Relaxed structures: Sc3Si5 on AlSb(110)

The contact is strained to fit the semiconductor's face, in one or more orientations, and the learned potential PET-MAD chose the terminations. DFT then relaxed each cell, with the semiconductor's middle held.

A periodic cell with two interfaces (Al34Sb36Sc32Si40), relaxed in r2SCAN:
142
Lattice="4.3701 6.1803 0 -8.7402 6.1803 0 -2.065 4.7117 40.1511" pbc="T T T"
Al -4.37 6.18 1.093
Al 0 6.18 1.093
Sb -6.555 7.725 1.093
Sb -2.185 7.725 1.093
Sb 2.185 7.725 1.093
Al -4.37 12.361 1.093
Al -2.185 3.09 3.278
Sb -4.37 4.635 3.278
Sb 0 4.635 3.278
Al -6.555 9.27 3.278
Al -2.185 9.27 3.278
Sb -4.37 10.816 3.278
Al -4.37 6.18 5.463
Al 0 6.18 5.463
Sb -6.555 7.725 5.463
Sb -2.185 7.725 5.463
Sb 2.185 7.725 5.463
Al -4.37 12.361 5.463
Al -2.244 3.137 7.586
Sb -0.01 4.591 7.602
Al -6.535 9.268 7.596
Sb -4.385 4.691 7.698
Al -2.178 9.275 7.695
Sb -4.377 10.822 7.653
Al -0.153 6.212 9.689
Sb -6.533 7.611 9.673
Sb 2.077 7.742 9.745
Al -4.459 12.358 9.86
Al -4.244 6.161 9.971
Sb -2.186 7.889 10.004
Al -6.536 9.466 11.528
Sb -0.189 4.464 11.797
Al -2.35 3.041 12.109
Sb -4.565 11.071 12.214
Sc 1.522 6.502 12.442
Sb -4.023 5.174 12.525
Al -1.338 8.224 12.734
Sb -6.84 7.406 13.226
Sc -2.09 10.909 14.425
Sc -1.479 5.77 14.494
Sc -4.199 7.801 14.459
Sc 0.774 8.999 14.615
Sc -7.12 9.873 14.651
Sc -4.861 12.96 14.662
Si -0.976 3.203 15.241
Si 1.218 6.329 15.17
Si -1.784 8.401 15.297
Si -4.533 10.327 15.425
Si -4.156 5.439 15.754
Si -6.403 7.074 15.882
Si -2.434 4.255 16.698
Si -0.257 7.333 16.663
Si -8.211 8.349 16.713
Si -6.081 11.461 16.687
Si -3.119 9.354 17.055
Sc 0.124 4.762 17.572
Sc 2.31 7.849 17.583
Sc -2.685 6.756 17.762
Sc -5.763 8.953 17.777
Sc -0.517 9.823 17.764
Sc -3.61 11.994 17.758
Si -5.342 6.298 18.258
Si 0.057 7.119 19.038
Si -6.356 11.659 19.05
Si -2.063 3.994 19.058
Si -8.571 8.596 19.052
Si -1.843 8.463 19.705
Si -4.446 10.309 19.733
Si -3.885 5.27 19.837
Si -6.769 7.31 19.888
Sc -4.248 7.815 20.795
Sc -2.035 10.948 20.79
Sc -1.444 5.898 20.992
Sc 0.716 8.944 20.994
Sc -6.991 9.829 20.983
Sc -4.847 12.865 20.987
Si -0.959 3.21 21.36
Si 1.227 6.294 21.367
Si -1.951 8.546 22.138
Si -4.212 5.498 22.23
Si -4.295 10.196 22.168
Si -6.342 7 22.322
Si -8.219 8.341 22.933
Si -2.393 4.216 23.024
Si -6.103 11.47 23.026
Si -0.158 7.279 23.056
Sc -2.667 6.788 24.128
Sc -0.533 9.805 24.14
Sc -8.672 10.846 24.076
Sc -6.349 14.104 24.097
Sc -5.769 8.94 24.192
Sc -3.611 12 24.214
Si -3.13 9.381 24.689
Si -5.301 6.245 24.861
Si -8.219 8.36 25.252
Si -2.649 4.407 25.404
Si 0.164 7.071 25.398
Si -6.376 11.634 25.352
Si -1.624 8.314 26.306
Si -4.609 10.376 26.328
Si -6.696 7.229 26.602
Si -9.733 9.418 26.6
Sc -4.15 7.842 26.867
Sc -2.034 10.798 27.021
Sc -4.924 12.961 27.197
Sc -1.362 5.79 27.353
Sc 0.834 8.958 27.406
Sc -7.123 9.825 27.354
Sb -4.092 5.657 28.624
Sb -7.472 12.483 28.599
Al -4.425 10.689 28.82
Sc -2.422 12.795 29.369
Al -5.055 13.626 29.961
Sb -2.036 9.38 30.084
Sb 2.346 9.691 30.228
Sb -6.266 9.309 30.271
Al -4.075 7.693 30.466
Al 0.332 7.964 30.497
Al -2.109 10.811 32.432
Sb -4.229 12.492 32.385
Al -2.061 4.747 32.546
Al -6.397 10.887 32.481
Sb -4.277 6.197 32.617
Sb -8.603 12.453 32.554
Al -4.25 7.802 34.688
Al 0.12 7.802 34.688
Sb -6.435 9.347 34.688
Sb -2.065 9.347 34.688
Al -4.25 13.982 34.688
Sb -6.435 15.527 34.688
Al -2.065 4.712 36.873
Sb -4.25 6.257 36.873
Al -6.435 10.892 36.873
Al -2.065 10.892 36.873
Sb -8.62 12.437 36.873
Sb -4.25 12.437 36.873
Al -4.25 7.802 39.059
Al 0.12 7.802 39.059
Sb -6.435 9.347 39.059
Sb -2.065 9.347 39.059
Al -4.25 13.982 39.059
Sb -6.435 15.527 39.059

A periodic cell with two interfaces (Al39Sb39Sc32Si42), relaxed in r2SCAN:
152
Lattice="0 6.1803 0 -13.1104 0 0 3.516 2.8742 43.4803" pbc="T T T"
Sb -10.925 1.545 1.093
Sb -6.555 1.545 1.093
Sb -2.185 1.545 1.093
Al -8.74 6.18 1.093
Al -4.37 6.18 1.093
Al 0 6.18 1.093
Al -10.925 3.09 3.278
Al -6.555 3.09 3.278
Al -2.185 3.09 3.278
Sb -8.74 4.635 3.278
Sb -4.37 4.635 3.278
Sb 0 4.635 3.278
Sb -10.925 1.545 5.463
Sb -6.555 1.545 5.463
Sb -2.185 1.545 5.463
Al -8.74 6.18 5.463
Al -4.37 6.18 5.463
Al 0 6.18 5.463
Al -10.904 3.107 7.637
Sb -8.717 4.623 7.602
Sb -4.39 4.644 7.645
Sb -0.013 4.599 7.629
Al -6.564 3.024 7.717
Al -2.223 3.1 7.652
Al -8.61 6.27 9.694
Al -4.55 6.303 9.742
Sb -10.856 1.595 9.833
Al 0.127 6.083 9.804
Sb -2.144 1.581 9.915
Sb -6.593 1.77 10.062
Sb -8.848 4.621 11.758
Sb -4.891 4.703 11.813
Sc 0.144 1.857 12.019
Al -2.442 3.426 12.06
Sb -0.065 4.971 12.325
Al -10.008 2.412 12.466
Sc -2.743 6.457 12.716
Al -7.61 1.433 13.542
Sc -10.506 6.167 13.678
Sc -4.564 2.866 13.986
Si -1.486 2.273 14.143
Si -7.841 5.093 14.073
Sc -5.405 6.025 14.739
Sc 1.138 2.974 14.778
Si -2.655 4.842 14.938
Si -9.388 2.1 15.189
Si -3.072 1.015 15.345
Si -9.791 4.388 15.517
Sc -0.496 6.303 15.81
Sc -7.044 3.299 15.998
Si -10.952 6.834 16.281
Si -4.382 4.049 16.372
Si -4.907 1.738 16.734
Sc -1.834 3.095 16.827
Sc -8.369 6.266 16.771
Si 1.134 4.461 17.052
Si 0.686 2.128 17.368
Si -5.875 5.525 17.417
Sc -9.807 2.935 17.9
Sc -3.243 6.086 17.892
Si -7.112 1.972 18.342
Si -0.714 5.157 18.403
Si -1.054 1.301 18.739
Si -7.541 4.336 18.682
Sc -11.401 6.313 19.041
Sc -4.832 3.254 19.051
Si -2.158 3.648 19.54
Si -8.713 6.783 19.499
Sc 0.523 3.211 19.939
Sc -6.062 6.269 20.04
Si -9.753 4.45 20.253
Si -3.258 7.513 20.304
Si -10.164 2.117 20.572
Si -3.606 5.19 20.592
Sc -7.594 2.934 21.088
Sc -1.055 6.026 21.098
Si 1.518 5.171 21.604
Si -5.037 2.097 21.662
Si -5.4 4.411 21.947
Si 1.143 7.497 21.891
Sc -2.62 3.191 22.278
Sc -9.184 6.333 22.26
Si 0.061 3.645 22.664
Si -6.495 6.764 22.709
Sc -10.373 3.215 23.132
Sc -3.825 6.295 23.197
Si -7.55 4.425 23.428
Si -1.028 7.465 23.46
Si -7.919 2.119 23.788
Si -1.395 5.147 23.776
Sc -5.373 2.977 24.343
Sc 1.182 5.999 24.28
Si -9.348 5.212 24.757
Si -2.789 2.101 24.86
Si -9.789 7.58 25.1
Si -3.217 4.419 25.202
Sc -0.336 3.169 25.362
Sc -6.944 6.267 25.385
Si -10.831 3.74 25.877
Si -4.339 6.796 25.913
Sc -1.55 6.327 26.241
Sc -8.151 3.305 26.359
Si 1.177 7.465 26.594
Si -5.503 4.326 26.877
Si 0.706 5.122 27.099
Si -5.939 1.998 27.166
Sc -9.751 6.032 27.239
Sc -3.281 2.713 27.473
Al -3.627 5.533 28.125
Sc 1.914 3.107 28.494
Al -7.226 5.401 28.723
Sc -1.029 4.696 29.182
Sb -0.841 7.901 29.179
Al 1.44 6.326 29.264
Sb -5.222 7.255 29.498
Sb -9.142 7.546 29.508
Sb -7.359 4.443 31.346
Sb -3.115 4.55 31.332
Sb 1.242 4.464 31.416
Al -5.208 2.871 31.52
Al -1.012 2.876 31.642
Al -9.556 2.962 31.558
Al -3.061 5.918 33.63
Al -7.368 5.975 33.558
Al 1.35 5.993 33.644
Sb -9.578 7.521 33.668
Sb -5.195 7.517 33.689
Sb -0.875 7.462 33.727
Al -9.576 2.883 35.848
Sb -3.044 4.412 35.84
Sb 1.342 4.42 35.819
Sb -7.409 4.452 35.794
Al -5.238 2.886 35.852
Al -0.854 2.889 35.86
Al -7.409 5.964 38.018
Al -3.039 5.964 38.018
Al 1.331 5.964 38.018
Sb -9.594 7.509 38.018
Sb -5.224 7.509 38.018
Sb -0.854 7.509 38.018
Al -9.594 2.874 40.203
Al -5.224 2.874 40.203
Al -0.854 2.874 40.203
Sb -7.409 4.419 40.203
Sb -3.039 4.419 40.203
Sb 1.331 4.419 40.203
Al -7.409 5.964 42.388
Al -3.039 5.964 42.388
Al 1.331 5.964 42.388
Sb -9.594 7.509 42.388
Sb -5.224 7.509 42.388
Sb -0.854 7.509 42.388

A periodic cell with two interfaces (Al35Sb36Sc27Si37), relaxed in r2SCAN:
135
Lattice="0 6.1803 0 -13.1104 0 0 1.3277 -1.0036 39.3136" pbc="T T T"
Al -8.74 0 1.093
Al -4.37 0 1.093
Al 0 0 1.093
Sb -10.925 1.545 1.093
Sb -6.555 1.545 1.093
Sb -2.185 1.545 1.093
Al -10.925 3.09 3.278
Al -6.555 3.09 3.278
Al -2.185 3.09 3.278
Sb -8.74 4.635 3.278
Sb -4.37 4.635 3.278
Sb 0 4.635 3.278
Al -8.74 0 5.463
Al -4.37 0 5.463
Al 0 0 5.463
Sb -10.925 1.545 5.463
Sb -6.555 1.545 5.463
Sb -2.185 1.545 5.463
Al -6.542 3.135 7.624
Al -2.164 3.112 7.637
Sb -8.77 4.601 7.612
Sb -4.349 4.64 7.599
Al -10.926 3.021 7.72
Sb 0.044 4.631 7.684
Al -8.754 0.07 9.684
Al -4.43 0.063 9.717
Al 0.074 0.067 9.828
Sb -2.176 1.537 9.795
Sb -6.59 1.599 9.778
Sb -10.863 1.7 10.11
Sb -4.439 4.416 11.654
Sb -8.265 5.053 11.984
Al -6.595 2.804 12.214
Al -2.269 2.832 12.159
Sb -0.637 5.089 12.216
Sc -10.844 0.064 12.623
Sc -9.641 3.118 13.534
Sc -2.895 0.18 13.641
Si -12.315 1.96 13.919
Si -5.603 5.196 13.905
Si -5.34 1.375 13.961
Si -11.988 4.271 14.091
Sc -7.948 0.332 14.625
Sc -1.385 3.389 14.843
Si -10.503 1.148 15.161
Si -3.881 4.303 15.225
Si -3.593 1.982 15.537
Si -10.127 5.016 15.475
Sc -6.339 3.19 15.845
Sc 0.237 0.042 15.947
Si -9.007 2.69 16.176
Si -2.445 -0.352 16.31
Sc -5.139 0.13 16.725
Sc -11.704 3.128 16.722
Si -7.944 5.082 16.986
Si -1.41 1.946 17.142
Si -7.579 1.212 17.315
Si -1.015 4.274 17.428
Sc -10.129 0.359 17.87
Sc -3.604 3.465 17.906
Si 0.408 1.157 18.445
Si -6.17 4.312 18.391
Si -5.817 1.996 18.686
Si -12.287 5.013 18.75
Sc -8.639 3.232 18.888
Sc -2.006 0.061 19.071
Si -4.705 -0.336 19.449
Si -11.254 2.695 19.464
Sc -7.388 0.071 19.927
Sc -0.843 3.114 19.963
Si -3.581 2.019 20.277
Si -10.1 5.17 20.284
Si -3.259 4.348 20.61
Si -9.649 1.351 20.651
Sc -12.346 0.349 21.118
Sc -5.806 3.425 21.122
Si -8.447 3.935 21.527
Si -1.876 1.063 21.654
Si -1.324 4.933 21.959
Sc -4.508 0.255 22.137
Sc -10.961 3.227 22.149
Si -7.421 1.574 22.287
Si -7.014 5.449 22.629
Si -0.406 2.561 22.707
Sc -9.652 -0.041 22.982
Sc -3.062 3.094 23.046
Si 0.743 5.028 23.525
Si -5.638 2.289 23.784
Si -11.976 1.142 23.9
Si -5.233 4.651 24.043
Sc -8.015 3.502 24.188
Sc -1.438 0.177 24.294
Sc -7.19 0.47 25.105
Al -4.053 0.746 25.074
Si -10.031 1.82 25.092
Si -10.525 4.16 25.16
Sc -0.21 3.225 25.315
Si -2.979 4.151 25.48
Sc -5.499 3.55 26.518
Al -8.375 4.47 26.803
Sb -0.32 0.842 27.088
Al -11.429 5.183 27.307
Sb -5.443 0.492 27.422
Sb -9.396 0.754 27.403
Sc -2.762 -0.521 27.509
Al -0.828 2.057 29.434
Sb -3.068 3.559 29.449
Sb -7.423 3.764 29.381
Sb -11.779 3.66 29.501
Al -5.303 2.102 29.565
Al -9.553 2.189 29.628
Al -3.039 5.122 31.637
Sb -9.595 0.53 31.701
Sb -5.22 0.526 31.698
Sb -0.87 0.538 31.651
Al -11.794 5.194 31.68
Al -7.404 5.195 31.66
Al -9.598 2.086 33.851
Al -5.227 2.086 33.851
Al -0.857 2.086 33.851
Sb -11.783 3.632 33.851
Sb -7.412 3.632 33.851
Sb -3.042 3.632 33.851
Sb -9.598 0.541 36.036
Sb -5.227 0.541 36.036
Sb -0.857 0.541 36.036
Al -11.783 5.177 36.036
Al -7.412 5.177 36.036
Al -3.042 5.177 36.036
Al -9.598 2.086 38.221
Al -5.227 2.086 38.221
Al -0.857 2.086 38.221
Sb -11.783 3.632 38.221
Sb -7.412 3.632 38.221
Sb -3.042 3.632 38.221
